Relaxed surfaces of Sr4Ir2TaHfO12 (P-1)

Miller indices refer to the conventional cell with roughly a = 5.7 Å, b = 5.6 Å, c = 8.0 Å, alpha = 90.0°, beta = 90.0°, gamma = 90.0°. A slab's termination, or an adsorbate's site, needn't be the most stable one. Unless it was free, the lattice is the bulk crystal's, which may come from another functional.

A (001) slab (2 Hf, 4 Ir, 24 O, 8 Sr and 2 Ta atoms, net moment 3.9 μB), relaxed in r2SCAN with the first 20 atoms held:
40
Lattice="5.6348 0 0 0.0023 5.6611 0 0 0 29.6376" pbc="T T F"
O 1.292 1.345 11.725
O 4.152 1.537 11.737
Ir 2.817 0 11.921
Ta 0.001 2.831 11.921
O 1.486 4.124 12.105
O 4.345 4.316 12.117
O 2.759 0.288 13.91
O 5.617 2.571 13.895
Sr 2.898 2.84 13.928
Sr 0.082 5.652 13.915
O 1.552 4.044 15.731
O 4.409 4.403 15.71
Ir 5.617 2.829 15.926
Hf 2.801 5.66 15.926
O 1.19 1.255 16.142
O 4.047 1.614 16.121
Sr 5.517 0.007 17.937
Sr 2.701 2.818 17.925
O 2.84 5.37 17.943
O 5.617 3.087 17.957
O 4.249 4.148 7.766
O 1.371 4.214 7.8
Ir 5.603 2.81 7.852
O 4.203 1.389 8.044
Hf 2.786 5.602 7.955
O 1.331 1.44 8.052
Sr 5.588 0 9.826
Sr 2.78 2.798 9.808
O 2.839 5.404 9.897
O 0.006 3.121 10.005
O 1.234 1.32 19.785
O 4.089 1.557 19.793
Ta 5.595 2.845 19.961
Ir 2.784 5.648 19.985
O 1.473 4.095 20.128
O 4.329 4.334 20.151
Sr 2.833 2.684 21.749
Sr 0.106 0.059 21.754
O 5.581 2.578 21.908
O 2.687 0.216 22.042

A (001) slab (2 Hf, 4 Ir, 24 O, 8 Sr and 2 Ta atoms, net moment 1.7 μB), relaxed in r2SCAN with the first 20 atoms held:
40
Lattice="5.6348 0 0 0.0023 5.6611 0 0 0 29.6427" pbc="T T F"
Sr 5.555 0.009 11.742
Sr 2.739 2.821 11.73
O 2.878 5.373 11.748
O 0.02 3.09 11.762
O 1.292 1.345 13.54
O 4.152 1.537 13.553
Ir 2.817 0 13.736
Ta 0.001 2.831 13.736
O 1.486 4.124 13.92
O 4.345 4.316 13.933
O 2.759 0.288 15.725
O 5.617 2.571 15.71
Sr 2.898 2.84 15.743
Sr 0.082 5.652 15.73
O 1.552 4.044 17.546
O 4.409 4.403 17.525
Ir 5.617 2.829 17.741
Hf 2.801 5.66 17.741
O 4.047 1.614 17.936
O 1.19 1.255 17.957
O 2.748 0.281 7.661
O 5.625 2.63 7.714
Sr 0.143 0.118 7.881
Sr 2.977 2.767 7.884
O 1.618 4.029 9.544
O 4.478 4.441 9.519
Ir 0.023 2.84 9.701
Hf 2.845 5.649 9.684
O 1.207 1.231 9.923
O 4.061 1.632 9.888
O 5.599 3.084 19.746
Sr 2.735 2.815 19.838
O 2.82 5.392 19.806
Sr 5.558 0.033 19.856
O 1.319 1.461 21.6
O 4.203 1.461 21.594
Ta 5.574 2.892 21.604
Ir 2.757 0.006 21.732
O 1.321 4.232 21.822
O 4.19 4.22 21.825
